Relaxed structures from a DFT study of these cases, among others:
- the reaction AlI2* + F* + HI(g) → AlI3* + HF(g) at the added Al atom (originally bonded to 5 F) on α-AlF3(01-12) with one added AlF3 unit
- the reaction AlI3* → AlI3(g) at the added Al atom (originally bonded to 5 F) on α-AlF3(01-12) with one added AlF3 unit
- the reaction Al* + 3 F* → AlF3(g) at the added Al atom (originally bonded to 5 F) on α-AlF3(01-12) with one added AlF3 unit
- the reaction Al* + 3 F* + 3 HI(g) → AlI3(g) + 3 HF(g) at the added Al atom (originally bonded to 5 F) on α-AlF3(01-12) with one added AlF3 unit
- the etch reaction AlF3(s) + 3 HI(g) → AlI3(g) + 3 HF(g) of bulk AlF3 (R-3c)
- gaseous AlI3
- the reaction AlI2* + F* + SiI4(g) → AlI3* + SiFI3(g) at the added Al atom (originally bonded to 5 F) on α-AlF3(01-12) with one added AlF3 unit
- the reaction Al* + 3 F* + 3 SiI4(g) → AlI3(g) + 3 SiFI3(g) at the added Al atom (originally bonded to 5 F) on α-AlF3(01-12) with one added AlF3 unit

They can include metastable forms and reference structures, such as a clean host or a free molecule. Learned potentials proposed many of the starting structures, and made any amorphous part.

A slab (Al49F144I3), relaxed in r2SCAN+rVV10 with the first 56 atoms held:
196
Lattice="13.872 0 0 0.5614 13.8607 0 0 0 32.5" pbc="T T F"
F 6.68 0.451 6
F 13.616 0.451 6.001
F 3.353 3.916 6
F 10.285 3.914 6.001
F 6.958 7.379 6.001
F 13.898 7.383 6
F 3.633 10.847 6
F 10.57 10.849 6.001
F 1.965 0.369 7.363
F 8.901 0.369 7.363
F 3.991 1.794 7.396
F 10.927 1.794 7.397
F 5.574 3.834 7.363
F 12.509 3.834 7.362
F 0.663 5.26 7.395
F 7.6 5.259 7.396
F 2.246 7.3 7.363
F 9.181 7.299 7.362
F 4.272 8.725 7.396
F 11.207 8.725 7.395
F 5.854 10.765 7.363
F 12.791 10.765 7.363
F 0.944 12.19 7.396
F 7.88 12.19 7.396
Al 0.153 0.141 7.579
Al 7.089 0.141 7.579
Al 3.762 3.606 7.579
Al 10.697 3.606 7.58
Al 0.434 7.072 7.579
Al 7.37 7.071 7.579
Al 4.042 10.536 7.579
Al 10.978 10.537 7.579
Al 3.605 0.18 7.966
Al 10.541 0.18 7.967
Al 0.277 3.646 7.966
Al 7.214 3.645 7.967
Al 3.886 7.111 7.966
Al 10.822 7.111 7.965
Al 0.559 10.576 7.966
Al 7.494 10.576 7.966
F 6.93 1.913 8.076
F 13.866 1.913 8.076
F 2.002 3.298 8.083
F 8.938 3.297 8.086
F 3.603 5.378 8.076
F 10.539 5.378 8.075
F 5.611 6.763 8.085
F 12.546 6.763 8.082
F 7.211 8.843 8.075
F 14.147 8.843 8.077
F 2.283 10.227 8.084
F 9.219 10.228 8.083
F 3.883 12.308 8.076
F 10.819 12.308 8.077
F 5.891 13.693 8.084
F 12.827 13.693 8.084
F 4.141 3.339 9.418
F 11.074 3.343 9.425
F 0.808 6.799 9.423
F 7.75 6.805 9.425
F 11.341 10.269 9.417
F 8.035 13.731 9.416
F 4.397 10.281 9.452
F 1.076 13.752 9.455
F 3.282 0.601 9.608
F 10.24 0.611 9.615
F 6.899 4.071 9.615
F 13.837 4.056 9.619
F 3.578 7.526 9.618
F 10.513 7.535 9.616
F 7.206 10.997 9.619
F 14.139 11.015 9.606
F 5.459 0.598 10.841
F 12.396 0.605 10.931
F 0.665 2.011 10.933
F 7.601 2.015 10.879
F 2.126 4.065 10.876
F 9.062 4.067 10.878
F 4.279 5.474 10.884
F 11.212 5.483 10.882
F 5.744 7.521 10.883
F 12.676 7.532 10.892
F 0.953 8.938 10.858
F 7.913 8.941 10.891
F 9.355 11.007 10.916
F 4.564 12.401 10.907
F 11.489 12.414 10.877
F 2.416 10.982 10.985
Al 7.204 0.273 11.13
Al 3.877 3.738 11.133
Al 10.813 3.744 11.143
Al 0.558 7.203 11.142
Al 7.495 7.206 11.143
Al 11.098 10.672 11.135
Al 0.275 0.271 11.21
Al 4.183 10.659 11.204
Al 3.744 0.277 11.323
Al 7.35 3.743 11.35
Al 0.683 10.666 11.321
Al 10.676 0.285 11.35
Al 0.412 3.743 11.359
Al 4.029 7.201 11.356
Al 10.96 7.211 11.35
Al 7.642 10.671 11.363
F 12.803 10.326 11.548
F 3.491 2.042 11.594
F 10.417 2.05 11.614
F 5.596 3.417 11.61
F 12.527 3.428 11.618
F 7.103 5.506 11.619
F 14.033 5.511 11.613
F 2.272 6.876 11.613
F 9.21 6.877 11.616
F 3.779 8.95 11.63
F 10.699 8.973 11.616
F 5.912 10.31 11.593
F 7.376 12.437 11.615
F 14.303 12.417 11.616
F 2.567 13.797 11.614
F 9.48 13.816 11.598
F 6.891 0.736 12.867
F 3.569 4.186 12.875
F 10.498 4.215 12.881
F 7.187 7.671 12.882
F 14.138 7.676 12.891
F 4.007 11.064 12.949
F 10.888 11.134 12.896
F 4.191 0.071 13.026
F 13.892 0.682 12.961
F 0.888 10.312 13.049
F 11.033 0.012 13.064
F 0.803 3.501 13.076
F 7.739 3.465 13.071
F 4.415 6.913 13.076
F 11.353 6.93 13.07
F 8.028 10.415 13.09
F 1.168 12.45 14.271
F 2.155 0.701 14.362
F 9.041 0.673 14.389
F 11.191 2.158 14.43
F 5.721 4.106 14.394
F 12.65 4.127 14.419
F 0.949 5.612 14.434
F 7.892 5.605 14.41
F 2.409 7.579 14.439
F 9.341 7.573 14.422
F 4.623 9.025 14.444
F 11.516 9.076 14.361
F 8.181 12.546 14.449
Al 7.312 0.416 14.514
F 4.285 2.15 14.476
Al 3.976 3.895 14.526
Al 10.911 3.893 14.531
Al 0.671 7.343 14.541
Al 7.598 7.342 14.529
F 6.049 11.073 14.496
Al 11.196 10.8 14.562
Al 0.404 0.36 14.691
Al 4.318 10.765 14.707
Al 3.879 0.405 14.819
F 2.586 10.375 14.814
Al 0.866 10.755 14.816
F 12.948 11.011 14.795
Al 10.798 0.405 14.896
Al 0.54 3.85 14.914
Al 7.482 3.863 14.905
Al 4.186 7.317 14.919
Al 11.109 7.335 14.898
Al 7.788 10.791 14.946
F 4.015 12.53 14.938
F 12.557 0.055 15.047
F 5.665 0.071 15.063
F 0.212 2.081 15.107
F 7.157 2.057 15.13
F 2.353 3.553 15.093
F 9.281 3.566 15.107
F 3.85 5.523 15.133
F 10.784 5.542 15.144
F 5.984 6.983 15.11
F 12.908 7.03 15.095
F 7.462 8.985 15.147
F 9.583 10.437 15.101
F 11.011 12.458 15.101
F 0.534 8.995 15.212
F 1.394 13.704 16.375
F 10.483 0.783 16.485
F 0.26 4.28 16.497
F 7.163 4.276 16.484
F 3.887 7.665 16.518
F 10.843 7.806 16.471
F 7.59 11.2 16.546
F 1.03 11.281 16.525
I 3.558 0.862 17.409
I 4.15 10.789 17.493
Al 2.096 12.473 17.47
I 1.102 12.692 19.704

A slab (Al49F144I3), relaxed in r2SCAN+rVV10 with the first 56 atoms held:
196
Lattice="13.872 0 0 0.5614 13.8607 0 0 0 32.5" pbc="T T F"
F 6.68 0.451 6
F 13.616 0.451 6.001
F 3.353 3.916 6
F 10.285 3.914 6.001
F 6.958 7.379 6.001
F 13.898 7.383 6
F 3.633 10.847 6
F 10.57 10.849 6.001
F 1.965 0.369 7.363
F 8.901 0.369 7.363
F 3.991 1.794 7.396
F 10.927 1.794 7.397
F 5.574 3.834 7.363
F 12.509 3.834 7.362
F 0.663 5.26 7.395
F 7.6 5.259 7.396
F 2.246 7.3 7.363
F 9.181 7.299 7.362
F 4.272 8.725 7.396
F 11.207 8.725 7.395
F 5.854 10.765 7.363
F 12.791 10.765 7.363
F 0.944 12.19 7.396
F 7.88 12.19 7.396
Al 0.153 0.141 7.579
Al 7.089 0.141 7.579
Al 3.762 3.606 7.579
Al 10.697 3.606 7.58
Al 0.434 7.072 7.579
Al 7.37 7.071 7.579
Al 4.042 10.536 7.579
Al 10.978 10.537 7.579
Al 3.605 0.18 7.966
Al 10.541 0.18 7.967
Al 0.277 3.646 7.966
Al 7.214 3.645 7.967
Al 3.886 7.111 7.966
Al 10.822 7.111 7.965
Al 0.559 10.576 7.966
Al 7.494 10.576 7.966
F 6.93 1.913 8.076
F 13.866 1.913 8.076
F 2.002 3.298 8.083
F 8.938 3.297 8.086
F 3.603 5.378 8.076
F 10.539 5.378 8.075
F 5.611 6.763 8.085
F 12.546 6.763 8.082
F 7.211 8.843 8.075
F 14.147 8.843 8.077
F 2.283 10.227 8.084
F 9.219 10.228 8.083
F 3.883 12.308 8.076
F 10.819 12.308 8.077
F 5.891 13.693 8.084
F 12.827 13.693 8.084
F 11.06 3.344 9.42
F 0.809 6.808 9.416
F 7.745 6.805 9.426
F 4.419 10.256 9.419
F 11.354 10.27 9.423
F 8.041 13.731 9.417
F 4.116 3.351 9.455
F 1.074 13.756 9.463
F 3.288 0.616 9.603
F 10.255 0.609 9.62
F 6.924 4.067 9.62
F 13.856 4.071 9.607
F 3.568 7.524 9.617
F 10.5 7.538 9.612
F 7.179 10.997 9.615
F 14.119 10.993 9.618
F 5.472 0.593 10.85
F 4.568 12.394 10.838
F 0.676 2.012 10.945
F 7.634 2.012 10.885
F 9.071 4.081 10.916
F 4.271 5.472 10.909
F 11.203 5.488 10.883
F 5.73 7.523 10.875
F 12.662 7.543 10.869
F 0.943 8.941 10.887
F 7.876 8.944 10.889
F 2.41 10.984 10.882
F 9.343 10.994 10.878
F 11.5 12.413 10.88
F 12.411 0.608 10.961
F 2.133 4.055 10.978
Al 7.221 0.276 11.131
Al 10.812 3.743 11.14
Al 0.542 7.21 11.13
Al 7.479 7.202 11.144
Al 4.16 10.664 11.135
Al 11.097 10.677 11.14
Al 0.291 0.267 11.228
Al 3.899 3.729 11.209
Al 3.758 0.263 11.306
Al 0.396 3.75 11.324
Al 10.95 7.218 11.346
Al 10.688 0.283 11.358
Al 7.36 3.74 11.367
Al 4.016 7.201 11.352
Al 0.695 10.669 11.357
Al 7.63 10.674 11.35
F 3.51 2.009 11.629
F 10.413 2.048 11.619
F 5.629 3.382 11.597
F 12.517 3.41 11.553
F 7.096 5.504 11.622
F 14.008 5.519 11.576
F 2.256 6.885 11.61
F 9.198 6.889 11.614
F 3.771 8.97 11.612
F 10.7 8.979 11.613
F 12.811 10.344 11.614
F 5.876 10.35 11.615
F 7.384 12.439 11.613
F 14.32 12.417 11.633
F 2.587 13.78 11.603
F 9.493 13.806 11.604
F 6.908 0.742 12.87
F 3.721 4.161 12.949
F 10.597 4.214 12.901
F 14.09 7.64 12.879
F 7.164 7.661 12.883
F 3.855 11.142 12.879
F 10.783 11.142 12.877
F 0.086 0.655 12.991
F 4.757 13.765 13.004
F 7.753 3.478 13.093
F 0.597 3.564 13.057
F 4.408 6.952 13.067
F 11.341 6.956 13.068
F 1.087 10.364 13.074
F 8.016 10.398 13.072
F 11.612 13.857 13.07
F 4.35 2.056 14.278
F 2.215 0.652 14.419
F 9.077 0.653 14.406
F 11.24 2.164 14.376
F 2.364 7.554 14.383
F 9.309 7.598 14.395
F 4.534 9.067 14.417
F 11.476 9.086 14.423
F 6.001 11.031 14.418
F 12.939 11.037 14.406
F 1.268 12.485 14.401
F 8.188 12.535 14.394
Al 7.348 0.411 14.509
F 5.766 4.097 14.494
F 0.883 5.599 14.531
F 7.882 5.613 14.463
Al 7.567 7.345 14.535
Al 0.628 7.36 14.531
Al 4.26 10.801 14.527
Al 11.196 10.827 14.527
Al 10.907 3.882 14.568
Al 4.034 3.806 14.7
Al 0.446 0.355 14.754
Al 3.961 0.362 14.752
F 2.282 3.415 14.758
F 12.649 4.156 14.798
Al 10.845 0.405 14.895
Al 0.562 3.829 14.855
Al 4.131 7.301 14.899
Al 11.06 7.348 14.901
Al 0.834 10.792 14.909
Al 7.773 10.791 14.907
F 0.158 2.107 15.02
Al 7.497 3.854 14.955
F 5.715 0.042 15.073
F 12.594 0.038 15.05
F 9.297 3.522 15.114
F 3.786 5.528 15.084
F 10.719 5.553 15.101
F 5.939 7.014 15.105
F 12.867 7.034 15.107
F 0.516 8.991 15.14
F 7.442 8.995 15.141
F 2.645 10.488 15.126
F 9.568 10.481 15.099
F 4.162 12.477 15.143
F 11.052 12.463 15.143
F 7.187 2.036 15.15
F 3.812 0.904 16.44
F 10.554 0.868 16.467
F 3.983 3.33 16.458
F 3.817 7.732 16.475
F 10.779 7.747 16.49
F 0.498 11.161 16.496
F 7.476 11.239 16.481
F 7.277 4.244 16.554
I 1.005 0.258 17.446
Al 2.978 2.17 17.458
I 0.951 4.174 17.486
I 3.937 2.198 19.721

A slab (Al49F144I3), relaxed in r2SCAN+rVV10 with the first 56 atoms held:
196
Lattice="13.872 0 0 0.5614 13.8607 0 0 0 32.5" pbc="T T F"
F 6.68 0.451 6
F 13.616 0.451 6.001
F 3.353 3.916 6
F 10.285 3.914 6.001
F 6.958 7.379 6.001
F 13.898 7.383 6
F 3.633 10.847 6
F 10.57 10.849 6.001
F 1.965 0.369 7.363
F 8.901 0.369 7.363
F 3.991 1.794 7.396
F 10.927 1.794 7.397
F 5.574 3.834 7.363
F 12.509 3.834 7.362
F 0.663 5.26 7.395
F 7.6 5.259 7.396
F 2.246 7.3 7.363
F 9.181 7.299 7.362
F 4.272 8.725 7.396
F 11.207 8.725 7.395
F 5.854 10.765 7.363
F 12.791 10.765 7.363
F 0.944 12.19 7.396
F 7.88 12.19 7.396
Al 0.153 0.141 7.579
Al 7.089 0.141 7.579
Al 3.762 3.606 7.579
Al 10.697 3.606 7.58
Al 0.434 7.072 7.579
Al 7.37 7.071 7.579
Al 4.042 10.536 7.579
Al 10.978 10.537 7.579
Al 3.605 0.18 7.966
Al 10.541 0.18 7.967
Al 0.277 3.646 7.966
Al 7.214 3.645 7.967
Al 3.886 7.111 7.966
Al 10.822 7.111 7.965
Al 0.559 10.576 7.966
Al 7.494 10.576 7.966
F 6.93 1.913 8.076
F 13.866 1.913 8.076
F 2.002 3.298 8.083
F 8.938 3.297 8.086
F 3.603 5.378 8.076
F 10.539 5.378 8.075
F 5.611 6.763 8.085
F 12.546 6.763 8.082
F 7.211 8.843 8.075
F 14.147 8.843 8.077
F 2.283 10.227 8.084
F 9.219 10.228 8.083
F 3.883 12.308 8.076
F 10.819 12.308 8.077
F 5.891 13.693 8.084
F 12.827 13.693 8.084
F 11.082 3.336 9.417
F 0.809 6.806 9.423
F 7.75 6.805 9.416
F 4.42 10.266 9.418
F 11.359 10.271 9.424
F 1.086 13.736 9.421
F 4.118 3.356 9.459
F 8.01 13.746 9.452
F 3.305 0.616 9.608
F 10.249 0.601 9.62
F 6.895 4.06 9.611
F 13.855 4.074 9.616
F 3.568 7.519 9.618
F 10.506 7.537 9.613
F 7.182 10.996 9.615
F 14.116 11.005 9.614
F 12.405 0.609 10.912
F 0.671 2.017 10.882
F 7.611 2.003 10.913
F 2.135 4.069 10.946
F 9.068 4.063 10.851
F 4.267 5.472 10.947
F 11.209 5.482 10.875
F 5.73 7.529 10.863
F 12.668 7.532 10.874
F 7.885 8.944 10.873
F 0.946 8.95 10.875
F 2.41 10.997 10.878
F 9.351 10.991 10.877
F 4.562 12.407 10.867
F 11.517 12.409 10.89
F 5.462 0.589 10.964
Al 0.277 0.277 11.139
Al 10.813 3.74 11.131
Al 0.547 7.211 11.139
Al 7.482 7.205 11.131
Al 4.164 10.668 11.132
Al 11.1 10.672 11.142
Al 7.227 0.266 11.203
Al 3.885 3.732 11.217
Al 3.735 0.274 11.322
Al 7.354 3.743 11.336
Al 10.954 7.209 11.348
Al 0.694 10.677 11.346
Al 10.689 0.277 11.362
Al 0.413 3.751 11.353
Al 4.019 7.208 11.353
Al 7.637 10.668 11.351
F 3.481 2.018 11.627
F 10.428 2.041 11.615
F 5.612 3.399 11.611
F 12.53 3.419 11.594
F 7.095 5.511 11.59
F 14.026 5.516 11.614
F 2.261 6.897 11.616
F 9.201 6.887 11.608
F 3.767 8.977 11.606
F 10.709 8.974 11.615
F 5.878 10.343 11.609
F 12.816 10.346 11.615
F 7.384 12.418 11.624
F 14.313 12.44 11.617
F 2.548 13.793 11.573
F 9.516 13.784 11.608
F 0.053 0.741 12.899
F 10.515 4.202 12.865
F 7.17 7.678 12.861
F 14.105 7.688 12.874
F 3.858 11.141 12.871
F 10.792 11.138 12.881
F 7.006 0.662 12.953
F 7.773 3.515 13.034
F 3.637 4.094 12.984
F 11.088 0.018 13.086
F 0.765 3.476 13.068
F 11.342 6.933 13.067
F 4.417 6.966 13.064
F 1.081 10.396 13.066
F 8.032 10.393 13.07
F 4.55 13.834 13.065
F 5.733 4.143 14.409
F 12.652 4.137 14.4
F 0.936 5.63 14.418
F 7.892 5.623 14.356
F 2.387 7.616 14.404
F 9.331 7.578 14.417
F 4.578 9.065 14.399
F 11.489 9.073 14.398
F 6.009 11.045 14.396
F 12.945 11.034 14.441
F 1.246 12.539 14.361
F 9.096 0.673 14.462
F 4.227 2.06 14.533
F 11.246 2.144 14.455
Al 10.917 3.881 14.516
Al 7.585 7.344 14.507
Al 0.65 7.363 14.521
Al 4.276 10.782 14.508
Al 11.197 10.806 14.529
F 8.21 12.506 14.466
Al 0.364 0.405 14.563
Al 7.362 0.398 14.699
Al 4.008 3.854 14.731
Al 3.904 0.316 14.841
F 2.123 0.608 14.772
Al 10.829 0.397 14.934
Al 0.53 3.879 14.895
Al 7.496 3.888 14.854
Al 4.156 7.331 14.894
Al 11.093 7.328 14.906
Al 0.845 10.796 14.897
Al 7.779 10.782 14.912
F 6.198 13.854 14.918
F 7.089 2.13 14.977
F 9.295 3.525 15.049
F 12.627 0.045 15.116
F 0.196 2.064 15.113
F 2.291 3.528 15.051
F 10.773 5.527 15.129
F 3.777 5.579 15.069
F 5.962 7.001 15.09
F 12.894 7.029 15.092
F 0.513 9.007 15.146
F 7.447 8.984 15.107
F 2.646 10.462 15.072
F 9.579 10.461 15.12
F 11.065 12.452 15.136
F 4.12 12.421 15.159
F 10.593 0.781 16.537
F 0.24 4.274 16.486
F 7.338 4.318 16.456
F 3.881 7.759 16.479
F 10.816 7.759 16.488
F 7.426 11.121 16.503
F 0.609 11.273 16.474
F 3.939 0.549 16.629
I 4.42 3.658 17.55
I 7.379 0.413 17.563
Al 4.945 1.181 17.961
I 4.088 0.354 20.108

A slab (Al49F144I3), relaxed in r2SCAN+rVV10 with the first 56 atoms held:
196
Lattice="13.872 0 0 0.5614 13.8607 0 0 0 32.5" pbc="T T F"
F 6.68 0.451 6
F 13.616 0.451 6.001
F 3.353 3.916 6
F 10.285 3.914 6.001
F 6.958 7.379 6.001
F 13.898 7.383 6
F 3.633 10.847 6
F 10.57 10.849 6.001
F 1.965 0.369 7.363
F 8.901 0.369 7.363
F 3.991 1.794 7.396
F 10.927 1.794 7.397
F 5.574 3.834 7.363
F 12.509 3.834 7.362
F 0.663 5.26 7.395
F 7.6 5.259 7.396
F 2.246 7.3 7.363
F 9.181 7.299 7.362
F 4.272 8.725 7.396
F 11.207 8.725 7.395
F 5.854 10.765 7.363
F 12.791 10.765 7.363
F 0.944 12.19 7.396
F 7.88 12.19 7.396
Al 0.153 0.141 7.579
Al 7.089 0.141 7.579
Al 3.762 3.606 7.579
Al 10.697 3.606 7.58
Al 0.434 7.072 7.579
Al 7.37 7.071 7.579
Al 4.042 10.536 7.579
Al 10.978 10.537 7.579
Al 3.605 0.18 7.966
Al 10.541 0.18 7.967
Al 0.277 3.646 7.966
Al 7.214 3.645 7.967
Al 3.886 7.111 7.966
Al 10.822 7.111 7.965
Al 0.559 10.576 7.966
Al 7.494 10.576 7.966
F 6.93 1.913 8.076
F 13.866 1.913 8.076
F 2.002 3.298 8.083
F 8.938 3.297 8.086
F 3.603 5.378 8.076
F 10.539 5.378 8.075
F 5.611 6.763 8.085
F 12.546 6.763 8.082
F 7.211 8.843 8.075
F 14.147 8.843 8.077
F 2.283 10.227 8.084
F 9.219 10.228 8.083
F 3.883 12.308 8.076
F 10.819 12.308 8.077
F 5.891 13.693 8.084
F 12.827 13.693 8.084
F 4.14 3.342 9.42
F 11.074 3.342 9.424
F 0.811 6.801 9.418
F 7.744 6.802 9.425
F 11.353 10.27 9.418
F 8.038 13.73 9.413
F 4.406 10.285 9.45
F 1.077 13.758 9.462
F 3.278 0.6 9.605
F 10.25 0.61 9.619
F 6.893 4.072 9.613
F 13.836 4.053 9.617
F 3.578 7.518 9.62
F 10.505 7.533 9.614
F 7.185 11 9.613
F 14.132 11.006 9.614
F 5.461 0.601 10.838
F 0.669 2.012 10.94
F 7.603 2.016 10.871
F 2.128 4.069 10.879
F 9.059 4.065 10.868
F 4.276 5.471 10.909
F 11.207 5.484 10.882
F 5.736 7.516 10.892
F 12.669 7.532 10.875
F 0.949 8.943 10.867
F 7.893 8.94 10.88
F 2.42 10.995 10.932
F 9.344 10.997 10.873
F 4.571 12.407 10.934
F 11.493 12.417 10.878
F 12.405 0.611 10.959
Al 7.21 0.274 11.123
Al 3.876 3.739 11.136
Al 10.811 3.745 11.14
Al 0.551 7.208 11.132
Al 7.488 7.205 11.143
Al 11.096 10.675 11.134
Al 0.284 0.272 11.221
Al 4.168 10.659 11.201
Al 3.747 0.284 11.31
Al 7.349 3.744 11.343
Al 10.957 7.213 11.35
Al 0.694 10.673 11.346
Al 7.635 10.671 11.348
Al 10.682 0.284 11.357
Al 0.409 3.747 11.354
Al 4.021 7.202 11.365
F 3.488 2.044 11.586
F 10.416 2.049 11.615
F 5.596 3.411 11.608
F 12.524 3.428 11.617
F 7.101 5.504 11.619
F 14.026 5.512 11.598
F 2.266 6.875 11.611
F 9.204 6.882 11.614
F 3.77 8.951 11.624
F 10.702 8.975 11.61
F 5.897 10.325 11.603
F 12.807 10.345 11.589
F 7.379 12.44 11.608
F 14.314 12.428 11.627
F 2.581 13.801 11.624
F 9.482 13.819 11.601
F 6.892 0.746 12.858
F 3.569 4.144 12.897
F 10.482 4.213 12.873
F 7.181 7.67 12.883
F 14.122 7.663 12.867
F 10.786 11.137 12.867
F 4.188 0.133 13.033
F 0.077 0.674 12.987
F 3.936 11.047 12.952
F 11.033 0.007 13.073
F 0.808 3.51 13.065
F 7.739 3.466 13.064
F 4.395 6.916 13.091
F 11.34 6.941 13.07
F 1.035 10.38 13.054
F 8.018 10.401 13.068
F 9.054 0.664 14.412
F 11.19 2.161 14.421
F 5.711 4.093 14.374
F 12.635 4.149 14.392
F 0.945 5.613 14.398
F 7.871 5.606 14.419
F 9.329 7.572 14.426
F 4.583 9.036 14.45
F 11.496 9.076 14.408
F 12.926 11.063 14.402
F 1.245 12.516 14.438
F 8.178 12.544 14.382
Al 7.33 0.411 14.496
F 2.182 0.736 14.535
Al 10.9 3.893 14.521
Al 0.646 7.341 14.519
Al 7.588 7.349 14.532
F 2.395 7.562 14.472
Al 11.195 10.815 14.517
F 6.026 11.057 14.462
Al 3.97 3.902 14.556
Al 0.408 0.39 14.736
F 4.281 2.149 14.687
Al 4.279 10.769 14.698
Al 3.921 0.379 14.802
Al 10.81 0.4 14.906
Al 0.522 3.884 14.891
Al 7.476 3.86 14.895
Al 4.168 7.331 14.939
Al 11.098 7.333 14.912
Al 0.811 10.777 14.881
Al 7.78 10.794 14.909
F 4.043 12.53 14.917
F 2.574 10.423 14.997
F 5.69 0.061 15.064
F 12.568 0.069 15.054
F 7.157 2.049 15.112
F 0.176 2.122 15.06
F 2.338 3.569 15.107
F 9.269 3.558 15.102
F 10.758 5.534 15.135
F 5.971 7 15.113
F 12.889 6.991 15.086
F 0.472 8.975 15.098
F 7.453 8.995 15.145
F 9.573 10.458 15.072
F 11.03 12.457 15.129
F 3.86 5.527 15.169
F 10.524 0.817 16.493
F 7.136 4.248 16.476
F 0.245 4.303 16.478
F 3.905 7.717 16.538
F 10.816 7.757 16.494
F 0.507 11.088 16.489
F 7.585 11.255 16.496
F 3.804 0.471 16.599
I 0.709 0.126 17.569
I 4.412 10.901 17.567
Al 3.725 13.359 17.954
I 4.059 0.351 20.075
